Relaxed crystal structures

AsS (Pbcn), relaxed in r2SCAN+D4:
{"group": "Pbcn", "cell": {"a": 7.475, "b": 10.382, "c": 18.574}, "sites": [["As", "8d", 0.1214, 0.1424, 0.2023], ["As", "8d", 0.1284, 0.3721, 0.7932], ["As", "8d", 0.1301, 0.0889, 0.9061], ["As", "8d", 0.1368, 0.3937, 0.033], ["S", "8d", 0.1125, 0.3907, 0.5426], ["S", "8d", 0.116, 0.0653, 0.6659], ["S", "8d", 0.1342, 0.1153, 0.4485], ["S", "8d", 0.1357, 0.4189, 0.3256]]}

AsTe2 (C2/m), relaxed in r2SCAN+D4:
{"group": "C2/m", "cell": {"a": 15.133, "b": 4.048, "c": 5.927, "beta": 100.58}, "sites": [["As", "4i", 0.1805, 0, 0.2445], ["Te", "4i", 0.1814, 0, 0.7027], ["Te", "4i", 0.4619, 0, 0.7719]]}

GeAs (C2/m), relaxed in r2SCAN+D4:
{"group": "C2/m", "cell": {"a": 16.103, "b": 3.779, "c": 9.664, "beta": 103.54}, "sites": [["Ge", "4i", 0.0676, 0, 0.0903], ["Ge", "4i", 0.2584, 0, 0.7109], ["Ge", "4i", 0.3708, 0, 0.5789], ["As", "4i", 0.0349, 0, 0.3289], ["As", "4i", 0.3411, 0, 0.3187], ["As", "4i", 0.3444, 0, 0.9551]]}

AsSe2 (C2), relaxed in r2SCAN+D4:
{"group": "C2", "cell": {"a": 15.406, "b": 4.21, "c": 11.982, "beta": 123.57}, "sites": [["As", "4c", 0.1334, 0, 0.443], ["As", "4c", 0.183, 0.9124, 0.057], ["Se", "4c", 0.0329, 0.2713, 0.9318], ["Se", "4c", 0.0912, 0.3604, 0.5672], ["Se", "4c", 0.1698, 0.787, 0.8532], ["Se", "4c", 0.204, 0.3744, 0.3527]]}

GeAsSe (Pnna), relaxed in r2SCAN+D4:
{"group": "Pnna", "cell": {"a": 5.085, "b": 10.202, "c": 12.004}, "sites": [["Ge", "4c", 0.25, 0, 0.2339], ["Ge", "4d", 0.7046, 0.25, 0.25], ["As", "8e", 0.0788, 0.5853, 0.8673], ["Se", "8e", 0.0714, 0.6566, 0.389]]}

As2Se3 (P21/c), relaxed in r2SCAN+D4:
{"group": "P2_1/c", "cell": {"a": 4.375, "b": 10.073, "c": 12.795, "beta": 109.46}, "sites": [["As", "4e", 0.1076, 0.1762, 0.4888], ["As", "4e", 0.3757, 0.1971, 0.7651], ["Se", "4e", 0.1306, 0.6206, 0.5969], ["Se", "4e", 0.3147, 0.0935, 0.3467], ["Se", "4e", 0.4448, 0.7035, 0.378]]}

As2S3 (P21/c), relaxed in r2SCAN+D4:
{"group": "P2_1/c", "cell": {"a": 4.322, "b": 9.698, "c": 12.187, "beta": 110.29}, "sites": [["As", "4e", 0.0961, 0.3077, 0.2339], ["As", "4e", 0.3746, 0.1793, 0.0136], ["S", "4e", 0.0547, 0.7073, 0.1222], ["S", "4e", 0.1664, 0.1047, 0.1519], ["S", "4e", 0.3873, 0.6234, 0.9006]]}
